Relaxed point defects in NbCo2 (Fd-3m)

Each is one defect in a periodic cell, named by the atoms that it adds and removes. Nearby atoms may have rearranged, and its site needn't be the most stable one. Unless it was free, the lattice is the bulk crystal's, which may come from another functional.

One interstitial H atom (Co32HNb16, net moment 54.2 μB), relaxed in r2SCAN with the lattice free:
49
Lattice="-6.7949 6.7861 -0.0004 -0.0026 -6.7883 -6.7883 0 -6.7865 6.7865" pbc="T T T"
Nb -0.828 -4.244 -4.247
Nb -4.228 -0.869 -4.25
Co -1.682 -8.495 -3.402
Co -3.385 -3.407 -3.411
Co -6.771 -0.01 -3.403
Nb -2.535 -5.951 -2.56
Nb -5.934 -2.558 -2.562
Co -1.682 -10.185 -1.712
Co -3.382 -8.491 -1.708
Co -1.686 -3.414 -1.72
Co -3.387 -1.713 -1.717
Co -5.079 -0.011 -1.713
Co -6.776 1.686 -1.713
Nb -0.832 -7.642 -0.859
Nb -4.228 -4.246 -0.872
Nb -0.841 -0.92 -0.924
Nb -4.232 2.54 -0.858
Co -3.379 -6.796 -0.013
Co -1.68 -5.1 -0.016
Co -6.771 -3.399 -0.013
Co -5.079 -1.709 -0.015
Co -3.403 -0.013 -0.017
Co -6.779 3.383 -0.018
H -0.836 0.414 0.41
Nb -2.535 -9.343 0.832
Nb -2.532 -2.557 0.833
Nb -5.935 0.835 0.831
Nb -5.846 -5.929 0.854
Co -1.68 -6.799 1.683
Co -3.364 -5.093 1.69
Co -5.07 -3.398 1.685
Co -6.776 -1.71 1.683
Co -1.715 -0.022 1.731
Co -3.391 1.687 1.684
Co -5.082 3.382 1.681
Co -6.775 5.069 1.689
Nb -0.831 -4.25 2.533
Nb -4.232 -0.855 2.536
Co -1.686 -8.503 3.369
Co -5.07 -5.098 3.384
Co -3.375 -3.402 3.381
Co -6.779 -0.015 3.38
Co -5.082 1.684 3.378
Nb -2.532 -5.95 4.225
Nb -5.907 -2.564 4.219
Co -5.079 -0.01 5.078
Co -6.775 1.693 5.066
Co -1.715 -5.052 6.761
Co -5.079 -1.705 6.773
